Relaxed structures from a DFT study of CH2 adsorbed on Ru(0001) precovered with 1.9 (EtCp) per nm²

They can include metastable forms and reference structures, such as a clean host or a free molecule. Learned potentials proposed many of the starting structures, and made any amorphous part.

A slab (C22H29Ru100), relaxed in rev-vdW-DF2 with the first 50 atoms held:
151
Lattice="13.5531 0 0 -6.7765 11.7373 0 0 0 25" pbc="T T F"
Ru 0 1.565 6
Ru 2.711 1.565 6
Ru 5.421 1.565 6
Ru 8.132 1.565 6
Ru 10.842 1.565 6
Ru -1.355 3.912 6
Ru 1.355 3.912 6
Ru 4.066 3.912 6
Ru 6.777 3.912 6
Ru 9.487 3.912 6
Ru -2.711 6.26 6
Ru 0 6.26 6
Ru 2.711 6.26 6
Ru 5.421 6.26 6
Ru 8.132 6.26 6
Ru -4.066 8.607 6
Ru -1.355 8.607 6
Ru 1.355 8.607 6
Ru 4.066 8.607 6
Ru 6.776 8.607 6
Ru -5.421 10.955 6
Ru -2.711 10.955 6
Ru 0 10.955 6
Ru 2.711 10.955 6
Ru 5.421 10.955 6
Ru 1.355 0.782 8.138
Ru 4.066 0.782 8.138
Ru 6.777 0.782 8.138
Ru 9.487 0.782 8.138
Ru 12.198 0.782 8.138
Ru 0 3.13 8.138
Ru 2.711 3.13 8.138
Ru 5.421 3.13 8.138
Ru 8.132 3.13 8.138
Ru 10.843 3.13 8.138
Ru -1.355 5.477 8.138
Ru 1.355 5.477 8.138
Ru 4.066 5.477 8.138
Ru 6.777 5.477 8.138
Ru 9.487 5.477 8.138
Ru -2.711 7.825 8.138
Ru 0 7.825 8.138
Ru 2.711 7.825 8.138
Ru 5.421 7.825 8.138
Ru 8.132 7.825 8.138
Ru -4.066 10.172 8.138
Ru -1.355 10.172 8.138
Ru 1.355 10.172 8.138
Ru 4.066 10.172 8.138
Ru 6.777 10.172 8.138
Ru -0.004 1.556 10.284
Ru 2.714 1.564 10.258
Ru 5.412 1.567 10.273
Ru 8.131 1.564 10.276
Ru 10.842 1.558 10.262
Ru -1.356 3.919 10.253
Ru 1.349 3.91 10.281
Ru 4.064 3.907 10.28
Ru 6.774 3.907 10.292
Ru 9.497 3.916 10.268
Ru -2.706 6.252 10.278
Ru -0.005 6.258 10.27
Ru 2.715 6.267 10.29
Ru 5.421 6.257 10.274
Ru 8.144 6.263 10.256
Ru -4.065 8.595 10.267
Ru -1.352 8.604 10.261
Ru 1.352 8.608 10.266
Ru 4.062 8.611 10.262
Ru 6.779 8.6 10.251
Ru -5.414 10.95 10.283
Ru 5.414 10.947 10.287
Ru -2.71 10.963 10.267
Ru -0.012 10.958 10.283
Ru 2.701 10.954 10.274
Ru 12.211 0.749 12.338
Ru 1.352 0.781 12.317
Ru 6.808 0.811 12.326
Ru 9.458 0.792 12.324
Ru 0.018 3.127 12.349
Ru 2.723 3.147 12.324
Ru 5.41 3.146 12.342
Ru 8.118 3.092 12.324
Ru 4.065 5.431 12.327
Ru 1.369 5.486 12.319
Ru -2.682 7.819 12.323
Ru -0.011 7.812 12.325
Ru 1.344 10.201 12.322
Ru 6.801 10.174 12.313
Ru 10.818 3.118 12.373
Ru 6.779 5.464 12.36
Ru 9.476 5.49 12.379
Ru 2.684 7.82 12.374
Ru 5.392 7.841 12.403
Ru 8.117 7.834 12.383
Ru -4.078 10.15 12.384
Ru -1.342 10.181 12.354
Ru 4.065 10.186 12.409
Ru 4.062 0.792 12.467
Ru -1.359 5.475 12.45
C 8.198 6.327 13.792
H 7.182 5.759 14.127
C -1.383 2.584 14.413
C -2.929 9.732 14.437
C -0.199 3.423 14.472
C 10.961 3.392 14.52
C -2.117 4.798 14.532
C -0.681 4.813 14.533
C 4.436 7.462 14.462
C 3.04 7.96 14.499
C 5.35 8.568 14.525
C 3.164 9.429 14.476
C 4.553 9.811 14.528
C -1.678 10.489 14.459
C -4.041 10.649 14.513
C 4.738 0.185 14.589
C 3.304 0.276 14.575
H 9.59 0.907 14.733
H 12.196 1.521 14.69
H 5.055 3.07 14.685
H 0.175 7.944 14.7
H -2.991 8.683 14.747
H 6.67 1.105 14.814
H 4.682 6.461 14.83
H 8.593 6.519 14.807
H 2.361 10.088 14.82
H 8.832 3.348 14.889
H 6.354 8.503 14.946
H 2.751 1.114 15.001
H 0.716 3.102 14.975
H -2.72 5.591 14.976
H -0.094 5.615 14.971
H -0.815 10.105 15.009
H -4.999 10.395 14.969
H 4.904 10.73 15
H 2.002 6.218 15.193
C 5.692 1.082 15.345
C 9.766 2.992 15.371
C 2.106 7.279 15.487
C 5.236 2.505 15.624
C 9.653 1.502 15.671
C 0.739 7.925 15.659
H 0.825 8.965 16.007
H 10.516 1.132 16.245
H 8.741 1.288 16.249
H 4.295 2.529 16.195
H 6.001 3.055 16.193
H 5.901 0.575 16.309
H 9.835 3.542 16.331
H 0.127 7.38 16.394
H 2.612 7.272 16.475

A slab (C22H29Ru100), relaxed in rev-vdW-DF2 with the first 50 atoms held:
151
Lattice="13.5531 0 0 -6.7765 11.7373 0 0 0 25" pbc="T T F"
Ru 0 1.565 6
Ru 2.711 1.565 6
Ru 5.421 1.565 6
Ru 8.132 1.565 6
Ru 10.842 1.565 6
Ru -1.355 3.912 6
Ru 1.355 3.912 6
Ru 4.066 3.912 6
Ru 6.777 3.912 6
Ru 9.487 3.912 6
Ru -2.711 6.26 6
Ru 0 6.26 6
Ru 2.711 6.26 6
Ru 5.421 6.26 6
Ru 8.132 6.26 6
Ru -4.066 8.607 6
Ru -1.355 8.607 6
Ru 1.355 8.607 6
Ru 4.066 8.607 6
Ru 6.776 8.607 6
Ru -5.421 10.955 6
Ru -2.711 10.955 6
Ru 0 10.955 6
Ru 2.711 10.955 6
Ru 5.421 10.955 6
Ru 1.355 0.782 8.138
Ru 4.066 0.782 8.138
Ru 6.777 0.782 8.138
Ru 9.487 0.782 8.138
Ru 12.198 0.782 8.138
Ru 0 3.13 8.138
Ru 2.711 3.13 8.138
Ru 5.421 3.13 8.138
Ru 8.132 3.13 8.138
Ru 10.843 3.13 8.138
Ru -1.355 5.477 8.138
Ru 1.355 5.477 8.138
Ru 4.066 5.477 8.138
Ru 6.777 5.477 8.138
Ru 9.487 5.477 8.138
Ru -2.711 7.825 8.138
Ru 0 7.825 8.138
Ru 2.711 7.825 8.138
Ru 5.421 7.825 8.138
Ru 8.132 7.825 8.138
Ru -4.066 10.172 8.138
Ru -1.355 10.172 8.138
Ru 1.355 10.172 8.138
Ru 4.066 10.172 8.138
Ru 6.777 10.172 8.138
Ru 0.003 1.561 10.247
Ru 10.84 1.568 10.249
Ru 6.761 8.616 10.246
Ru 2.713 1.575 10.273
Ru 5.419 1.576 10.266
Ru 8.132 1.572 10.27
Ru -1.349 3.909 10.285
Ru 1.359 3.915 10.283
Ru 4.067 3.91 10.271
Ru 6.769 3.905 10.262
Ru 9.49 3.912 10.285
Ru -2.706 6.265 10.281
Ru 0.005 6.262 10.271
Ru 2.702 6.271 10.28
Ru 5.421 6.274 10.273
Ru 8.132 6.261 10.276
Ru -4.069 8.615 10.275
Ru -1.351 8.608 10.258
Ru 1.358 8.609 10.267
Ru 4.07 8.611 10.283
Ru -5.43 10.952 10.284
Ru -2.711 10.959 10.272
Ru -0.005 10.95 10.28
Ru 2.704 10.964 10.283
Ru 5.422 10.952 10.268
Ru 1.381 0.753 12.332
Ru 4.034 0.802 12.325
Ru 6.798 0.768 12.312
Ru 9.472 0.759 12.321
Ru 2.715 3.117 12.328
Ru -1.351 5.468 12.313
Ru 1.38 5.495 12.321
Ru 4.021 5.51 12.339
Ru 6.773 5.468 12.337
Ru 9.504 5.492 12.31
Ru 2.741 7.833 12.34
Ru -4.068 10.21 12.33
Ru -1.352 10.188 12.348
Ru 1.404 10.18 12.328
Ru 4.023 10.187 12.33
Ru 12.201 0.772 12.364
Ru 0.035 3.143 12.404
Ru 5.407 3.112 12.415
Ru 8.109 3.14 12.408
Ru 10.85 3.145 12.414
Ru -2.709 7.817 12.371
Ru 0.008 7.822 12.433
Ru 5.375 7.827 12.409
Ru 8.121 7.821 12.354
Ru 6.78 10.21 12.399
C 6.698 8.664 13.762
H 7.71 8.068 14.102
H 3.841 5.617 14.425
C -2.525 9.088 14.417
C 12.198 1.23 14.483
C -0.149 2.082 14.458
C 11.062 2.179 14.457
C 7.429 2.809 14.53
C -2 3.537 14.492
C -0.52 3.475 14.499
C 7.952 4.147 14.471
C 6.826 5.095 14.465
C -0.769 7.531 14.54
C -2.241 7.673 14.5
C -0.195 8.849 14.503
C -1.277 9.858 14.474
C 5.956 2.91 14.574
C 5.603 4.298 14.576
H -3.482 9.523 14.731
H 0.814 1.709 14.821
H 2.983 3.208 14.785
H 8.939 4.427 14.843
H 6.315 8.879 14.775
H 10.09 1.887 14.863
H 0.797 9.083 14.896
H 7.958 1.959 14.964
H 5.33 2.136 15.014
H 0.099 4.242 14.968
H 11.015 4.358 14.972
H 6.898 6.057 14.98
H -0.271 6.673 14.994
H -2.917 6.964 14.983
H 4.731 0.024 15.067
C 4.335 4.884 15.134
H -0.275 11.659 15.065
H 4.502 11.149 15.176
H 6.268 11.156 15.248
C -1.195 11.104 15.328
C 12.152 0.042 15.425
C 3.291 3.886 15.609
H 2.391 4.407 15.965
H 4.626 5.557 15.965
H 3.677 3.259 16.428
C -1.212 10.799 16.833
C 12.092 0.469 16.899
H 11.191 1.065 17.107
H -0.358 10.166 17.118
H -2.134 10.269 17.117
H -0.586 1.081 17.17
H -1.157 11.727 17.423
H 5.299 11.327 17.561

A slab (C22H29Ru100), relaxed in rev-vdW-DF2 with the first 50 atoms held:
151
Lattice="13.5531 0 0 -6.7765 11.7373 0 0 0 25" pbc="T T F"
Ru 0 1.565 6
Ru 2.711 1.565 6
Ru 5.421 1.565 6
Ru 8.132 1.565 6
Ru 10.842 1.565 6
Ru -1.355 3.912 6
Ru 1.355 3.912 6
Ru 4.066 3.912 6
Ru 6.777 3.912 6
Ru 9.487 3.912 6
Ru -2.711 6.26 6
Ru 0 6.26 6
Ru 2.711 6.26 6
Ru 5.421 6.26 6
Ru 8.132 6.26 6
Ru -4.066 8.607 6
Ru -1.355 8.607 6
Ru 1.355 8.607 6
Ru 4.066 8.607 6
Ru 6.776 8.607 6
Ru -5.421 10.955 6
Ru -2.711 10.955 6
Ru 0 10.955 6
Ru 2.711 10.955 6
Ru 5.421 10.955 6
Ru 1.355 0.782 8.138
Ru 4.066 0.782 8.138
Ru 6.777 0.782 8.138
Ru 9.487 0.782 8.138
Ru 12.198 0.782 8.138
Ru 0 3.13 8.138
Ru 2.711 3.13 8.138
Ru 5.421 3.13 8.138
Ru 8.132 3.13 8.138
Ru 10.843 3.13 8.138
Ru -1.355 5.477 8.138
Ru 1.355 5.477 8.138
Ru 4.066 5.477 8.138
Ru 6.777 5.477 8.138
Ru 9.487 5.477 8.138
Ru -2.711 7.825 8.138
Ru 0 7.825 8.138
Ru 2.711 7.825 8.138
Ru 5.421 7.825 8.138
Ru 8.132 7.825 8.138
Ru -4.066 10.172 8.138
Ru -1.355 10.172 8.138
Ru 1.355 10.172 8.138
Ru 4.066 10.172 8.138
Ru 6.777 10.172 8.138
Ru -0.003 1.556 10.283
Ru 2.717 1.563 10.263
Ru 5.414 1.567 10.274
Ru 8.131 1.564 10.276
Ru 10.844 1.561 10.264
Ru -1.354 3.918 10.254
Ru 1.348 3.907 10.285
Ru 4.064 3.907 10.28
Ru 6.774 3.907 10.292
Ru 9.496 3.918 10.269
Ru -2.709 6.252 10.275
Ru -0.005 6.257 10.268
Ru 2.716 6.264 10.287
Ru 5.421 6.258 10.275
Ru 8.144 6.264 10.258
Ru -4.067 8.597 10.267
Ru -1.35 8.603 10.26
Ru 1.349 8.609 10.264
Ru 4.064 8.611 10.257
Ru 6.778 8.599 10.256
Ru -5.413 10.95 10.283
Ru 5.415 10.947 10.287
Ru -2.71 10.962 10.267
Ru -0.011 10.959 10.284
Ru 2.701 10.955 10.272
Ru 12.217 0.75 12.337
Ru 1.349 0.784 12.318
Ru 6.81 0.812 12.328
Ru 9.461 0.794 12.324
Ru 2.723 3.144 12.327
Ru 5.41 3.147 12.342
Ru 8.117 3.093 12.324
Ru 4.065 5.428 12.328
Ru 1.369 5.485 12.317
Ru -2.68 7.822 12.321
Ru -0.016 7.811 12.319
Ru 1.341 10.192 12.327
Ru 6.804 10.175 12.314
Ru 0.017 3.132 12.367
Ru 10.816 3.119 12.368
Ru -1.354 5.482 12.446
Ru 6.776 5.465 12.36
Ru 9.475 5.492 12.386
Ru 2.687 7.821 12.355
Ru 5.39 7.846 12.407
Ru 8.114 7.839 12.387
Ru -4.078 10.154 12.389
Ru -1.337 10.173 12.352
Ru 4.07 10.189 12.393
Ru 4.065 0.788 12.463
C 8.187 6.33 13.792
H 7.172 5.756 14.125
C -1.334 2.617 14.428
C 3.07 9.391 14.438
C -2.936 9.719 14.442
C 10.963 3.359 14.511
C -0.201 3.52 14.492
C -2.192 4.786 14.518
C -0.76 4.887 14.543
C 4.386 7.455 14.487
C 2.985 7.925 14.478
C 5.274 8.58 14.537
C 4.452 9.809 14.516
C -1.661 10.436 14.465
C -4.017 10.67 14.521
C 4.798 0.14 14.596
C 3.37 0.277 14.587
H 9.633 0.843 14.688
H 6.743 1.064 14.735
H 12.3 1.559 14.71
H 5.085 3.012 14.708
H -3.03 8.672 14.749
H 4.653 6.457 14.844
H 8.57 6.53 14.81
H 2.238 10.024 14.772
H 8.845 3.269 14.91
H -2.847 5.548 14.941
H 2.845 1.133 15.015
H 0.733 3.252 14.991
H -0.233 5.719 15.003
H 6.277 8.543 14.961
H -0.804 10.017 15.004
H -4.984 10.444 14.974
H 4.768 10.73 15.007
H 1.95 6.164 15.111
H 0.948 7.627 15.075
C 5.788 1.029 15.311
C 1.952 7.245 15.348
C 9.791 2.916 15.371
C 9.704 1.419 15.638
C 5.339 2.446 15.629
H 6.137 3.002 16.144
H 10.585 1.048 16.184
H 8.809 1.177 16.229
H 6.051 0.51 16.256
H 4.441 2.455 16.268
H 9.866 3.443 16.344
C 2.206 7.454 16.847
H 3.192 7.061 17.138
H 2.182 8.523 17.107
H 1.443 6.94 17.452

A slab (C22H29Ru100), relaxed in rev-vdW-DF2 with the first 50 atoms held:
151
Lattice="13.5531 0 0 -6.7765 11.7373 0 0 0 25" pbc="T T F"
Ru 0 1.565 6
Ru 2.711 1.565 6
Ru 5.421 1.565 6
Ru 8.132 1.565 6
Ru 10.842 1.565 6
Ru -1.355 3.912 6
Ru 1.355 3.912 6
Ru 4.066 3.912 6
Ru 6.777 3.912 6
Ru 9.487 3.912 6
Ru -2.711 6.26 6
Ru 0 6.26 6
Ru 2.711 6.26 6
Ru 5.421 6.26 6
Ru 8.132 6.26 6
Ru -4.066 8.607 6
Ru -1.355 8.607 6
Ru 1.355 8.607 6
Ru 4.066 8.607 6
Ru 6.776 8.607 6
Ru -5.421 10.955 6
Ru -2.711 10.955 6
Ru 0 10.955 6
Ru 2.711 10.955 6
Ru 5.421 10.955 6
Ru 1.355 0.782 8.138
Ru 4.066 0.782 8.138
Ru 6.777 0.782 8.138
Ru 9.487 0.782 8.138
Ru 12.198 0.782 8.138
Ru 0 3.13 8.138
Ru 2.711 3.13 8.138
Ru 5.421 3.13 8.138
Ru 8.132 3.13 8.138
Ru 10.843 3.13 8.138
Ru -1.355 5.477 8.138
Ru 1.355 5.477 8.138
Ru 4.066 5.477 8.138
Ru 6.777 5.477 8.138
Ru 9.487 5.477 8.138
Ru -2.711 7.825 8.138
Ru 0 7.825 8.138
Ru 2.711 7.825 8.138
Ru 5.421 7.825 8.138
Ru 8.132 7.825 8.138
Ru -4.066 10.172 8.138
Ru -1.355 10.172 8.138
Ru 1.355 10.172 8.138
Ru 4.066 10.172 8.138
Ru 6.777 10.172 8.138
Ru 1.348 3.907 10.236
Ru 0.002 1.563 10.282
Ru 2.713 1.566 10.271
Ru 5.417 1.571 10.282
Ru 8.131 1.565 10.274
Ru 10.838 1.559 10.282
Ru -1.361 3.917 10.282
Ru 4.065 3.909 10.262
Ru 6.781 3.915 10.276
Ru 9.487 3.92 10.265
Ru -2.719 6.258 10.25
Ru 0.005 6.266 10.275
Ru 2.715 6.257 10.28
Ru 5.42 6.256 10.294
Ru 8.137 6.264 10.259
Ru -4.063 8.601 10.273
Ru -1.35 8.613 10.267
Ru 1.361 8.615 10.291
Ru 4.067 8.61 10.283
Ru 6.794 8.613 10.256
Ru -5.423 10.949 10.284
Ru 5.43 10.948 10.265
Ru -2.699 10.961 10.271
Ru -0.007 10.963 10.267
Ru 2.708 10.96 10.257
Ru 1.34 0.742 12.335
Ru 4.073 0.758 12.329
Ru 6.732 0.804 12.339
Ru 12.256 0.79 12.331
Ru -0.025 3.097 12.33
Ru 5.461 3.127 12.328
Ru 10.848 3.114 12.318
Ru 8.113 3.157 12.328
Ru 6.797 5.431 12.325
Ru -1.366 5.468 12.347
Ru 2.711 7.811 12.316
Ru 5.43 7.838 12.35
Ru 0.007 7.856 12.329
Ru -4.033 10.213 12.321
Ru -1.376 10.198 12.328
Ru 9.487 0.807 12.356
Ru 2.718 3.113 12.361
Ru 1.368 5.475 12.363
Ru 4.088 5.476 12.432
Ru 8.127 7.823 12.382
Ru -2.712 7.855 12.363
Ru 1.341 10.163 12.392
Ru 4.036 10.189 12.407
Ru 6.79 10.213 12.412
Ru 9.483 5.48 12.451
C 6.86 8.666 13.781
H 5.851 8.08 14.111
C 1.664 4.095 14.398
C -1.591 6.968 14.383
C 1.543 11.46 14.44
C 9.547 0.525 14.484
C 2.95 3.402 14.486
C 3.969 4.476 14.506
C 10.315 5.306 14.544
C -1.776 5.525 14.464
C 1.856 5.536 14.471
C 3.319 5.757 14.524
C 9.665 6.584 14.543
C -2.872 7.656 14.498
C 3.345 9.953 14.531
C 1.869 10.052 14.513
C 3.875 11.286 14.49
H 0.737 3.6 14.718
H -0.652 7.466 14.671
H 7.354 0.129 14.763
H 7.243 8.882 14.795
H 4.876 11.549 14.843
H 4.972 4.307 14.905
H 4.032 1.627 15.036
H 9.878 4.423 15.008
H -1.075 4.884 15.004
H 1.16 6.181 15.012
H 3.765 6.648 14.968
H 8.669 6.747 14.955
H 3.875 9.112 14.979
H 1.227 9.326 15.016
H -3.928 9.472 14.982
H 2.276 1.466 15.116
H 10.558 2.311 15.078
H 8.787 2.444 15.06
H -2.174 9.601 15.056
C 9.624 1.773 15.332
C 3.108 2.159 15.336
C -3.017 8.928 15.302
C 9.588 1.471 16.837
C 3.149 2.476 16.837
C -3.062 8.671 16.815
H 10.426 0.82 17.13
H 8.653 0.961 17.114
H 3.997 3.133 17.083
H -3.92 8.038 17.086
H 2.227 2.983 17.16
H -2.148 8.159 17.154
H 3.253 1.553 17.427
H 9.657 2.398 17.426
H -3.149 9.617 17.369
